Relaxed point defects in VMn2Al5 (I4/mmm)

Each is one defect in a periodic cell, named by the atoms that it adds and removes. Nearby atoms may have rearranged, and its site needn't be the most stable one. Unless it was free, the lattice is the bulk crystal's, which may come from another functional.

One V vacancy (Al45Mn18V8, net moment 43.5 μB), relaxed in r2SCAN:
71
Lattice="5.7701 5.7701 7.5861 5.7701 -5.7701 7.5861 23.0806 0 15.1723" pbc="T T T"
Al 1.94 0 2.005
Mn 3.853 0 3.731
Al 5.77 0 5.576
Al 7.683 -3.858 7.586
V 5.77 -1.925 7.586
V 9.626 -1.914 7.586
Al 7.7 0 7.586
Al 11.54 0 7.586
V 5.77 1.925 7.586
V 9.626 1.914 7.586
Al 7.683 3.858 7.586
Al 9.622 -3.845 9.587
Al 7.696 -1.919 9.587
Al 11.54 -1.914 9.606
Al 9.626 0 9.606
Al 13.454 0 9.606
Al 7.696 1.919 9.587
Al 11.54 1.914 9.606
Al 9.622 3.845 9.587
Mn 9.612 -1.928 11.328
Mn 13.469 -1.928 11.328
Mn 9.612 1.928 11.328
Mn 13.469 1.928 11.328
Mn 11.54 -3.853 11.441
Mn 15.394 0 11.441
Mn 11.54 3.853 11.441
Mn 11.54 0 11.473
Al 13.466 -3.852 13.172
Al 11.54 -1.94 13.167
Al 15.392 -1.925 13.172
Al 13.48 0 13.167
Al 17.31 0 13.162
Al 11.54 1.94 13.167
Al 15.392 1.925 13.172
Al 13.466 3.852 13.172
V 19.224 -3.856 15.172
Al 17.31 -1.93 15.172
Al 21.168 -1.913 15.172
V 15.385 0 15.172
V 19.236 0 15.172
Al 17.31 1.93 15.172
Al 21.168 1.913 15.172
V 19.224 3.856 15.172
Al 21.155 -3.852 17.173
Al 19.229 -1.925 17.173
Al 23.081 -1.94 17.177
Al 17.31 0 17.182
Al 21.141 0 17.177
Al 19.229 1.925 17.173
Al 23.081 1.94 17.177
Al 21.155 3.852 17.173
Mn 23.081 -3.853 18.904
Mn 19.227 0 18.904
Mn 23.081 0 18.872
Mn 23.081 3.853 18.904
Mn 21.152 -1.928 19.016
Mn 25.009 -1.928 19.016
Mn 21.152 1.928 19.016
Mn 25.009 1.928 19.016
Al 23.081 -1.914 20.738
Al 21.167 0 20.738
Al 24.994 0 20.738
Al 23.081 1.914 20.738
Al 24.999 -3.845 20.758
Al 26.925 -1.919 20.758
Al 26.925 1.919 20.758
Al 24.999 3.845 20.758
Al 26.92 0 22.758
Al 28.851 0 24.768
Mn 30.768 0 26.613
Al 32.681 0 28.34

One Mn vacancy (Al45Mn17V9, net moment 39.1 μB), relaxed in r2SCAN:
71
Lattice="5.7701 5.7701 7.5861 5.7701 -5.7701 7.5861 23.0806 0 15.1723" pbc="T T T"
Al 1.884 0 2.083
Mn 3.846 0 3.751
Al 5.77 0 5.583
Al 7.681 -3.859 7.624
Al 7.691 0 7.591
Al 7.681 3.859 7.624
Al 9.617 -3.852 9.61
Al 7.688 -1.924 9.61
Al 11.54 -1.926 9.589
Al 9.614 0 9.589
Al 13.466 0 9.589
Al 7.688 1.924 9.61
Al 11.54 1.926 9.589
Al 9.617 3.852 9.61
Mn 9.63 -1.911 11.33
Mn 13.451 -1.911 11.33
Mn 9.63 1.911 11.33
Mn 13.451 1.911 11.33
Mn 11.54 -3.84 11.447
Mn 11.54 0 11.438
Mn 15.38 0 11.447
Mn 11.54 3.84 11.447
Al 13.452 -3.839 13.179
Al 11.54 -1.917 13.185
Al 15.379 -1.912 13.179
Al 13.458 0 13.185
Al 17.31 0 13.169
Al 11.54 1.917 13.185
Al 15.379 1.912 13.179
Al 13.452 3.839 13.179
V 15.381 -3.841 15.171
Al 17.31 -1.921 15.177
Al 21.169 -1.911 15.21
V 15.386 0 15.189
V 19.234 0 15.189
V 23.081 0 15.198
Al 17.31 1.921 15.177
Al 21.169 1.911 15.21
V 15.381 3.841 15.171
Al 21.163 -3.847 17.196
Al 19.234 -1.918 17.196
Al 17.31 0 17.195
Al 19.234 1.918 17.196
Al 21.163 3.847 17.196
Al 23.081 -1.884 17.256
Al 21.197 0 17.256
Al 23.081 1.884 17.256
Mn 23.081 -3.846 18.923
Mn 19.234 0 18.923
Mn 23.081 3.846 18.923
Mn 21.128 -1.952 19.055
Mn 25.033 -1.952 19.055
Mn 21.128 1.952 19.055
Mn 25.033 1.952 19.055
Al 23.081 -1.938 20.733
Al 21.142 0 20.733
Al 25.019 0 20.733
Al 23.081 1.938 20.733
Al 25.012 -3.858 20.766
Al 26.939 -1.931 20.766
Al 26.939 1.931 20.766
Al 25.012 3.858 20.766
Al 23.081 0 22.734
V 25.01 -1.929 22.757
V 28.851 -1.924 22.775
Al 26.93 0 22.763
V 25.01 1.929 22.757
V 28.851 1.924 22.775
Al 28.851 0 24.781
Mn 30.781 0 26.62
Al 32.704 0 28.357

One Al vacancy (Al44Mn18V9, net moment 43.4 μB), relaxed in r2SCAN:
71
Lattice="5.7701 5.7701 7.5861 5.7701 -5.7701 7.5861 23.0806 0 15.1723" pbc="T T T"
V 0 0 0
Al 1.914 0 2.024
Mn 3.841 0 3.738
Al 5.77 0 5.572
Al 7.678 -3.863 7.586
V 9.553 -1.987 7.586
V 5.77 -1.924 7.586
Al 7.705 0 7.586
V 5.77 1.924 7.586
V 9.553 1.987 7.586
Al 7.678 3.863 7.586
Al 11.54 -1.9 9.506
Al 9.64 0 9.506
Al 13.44 0 9.506
Al 11.54 1.9 9.506
Al 9.612 -3.855 9.596
Al 7.685 -1.928 9.596
Al 7.685 1.928 9.596
Al 9.612 3.855 9.596
Mn 9.627 -1.913 11.283
Mn 13.454 -1.913 11.283
Mn 9.627 1.913 11.283
Mn 13.454 1.913 11.283
Mn 11.54 -3.841 11.435
Mn 11.54 0 11.391
Mn 15.382 0 11.435
Mn 11.54 3.841 11.435
Al 11.54 -1.914 13.149
Al 13.454 0 13.149
Al 11.54 1.914 13.149
Al 13.455 -3.842 13.162
Al 15.382 -1.915 13.162
Al 17.31 0 13.158
Al 15.382 1.915 13.162
Al 13.455 3.842 13.162
V 19.298 -3.783 15.172
Al 17.31 -1.935 15.172
Al 21.173 -1.907 15.172
V 15.387 0 15.172
V 19.234 0 15.172
Al 17.31 1.935 15.172
Al 21.173 1.907 15.172
V 19.298 3.783 15.172
Al 21.166 -3.842 17.182
Al 19.239 -1.915 17.182
Al 23.081 -1.914 17.196
Al 17.31 0 17.186
Al 21.167 0 17.196
Al 19.239 1.915 17.182
Al 23.081 1.914 17.196
Al 21.166 3.842 17.182
Mn 23.081 -3.841 18.91
Mn 19.239 0 18.91
Mn 23.081 3.841 18.91
Mn 23.081 0 18.953
Mn 21.167 -1.913 19.062
Mn 24.994 -1.913 19.062
Mn 21.167 1.913 19.062
Mn 24.994 1.913 19.062
Al 25.009 -3.855 20.749
Al 26.936 -1.928 20.749
Al 26.936 1.928 20.749
Al 25.009 3.855 20.749
Al 23.081 -1.9 20.839
Al 21.181 0 20.839
Al 24.981 0 20.839
Al 23.081 1.9 20.839
Al 26.916 0 22.758
Al 28.851 0 24.772
Mn 30.78 0 26.607
Al 32.707 0 28.321
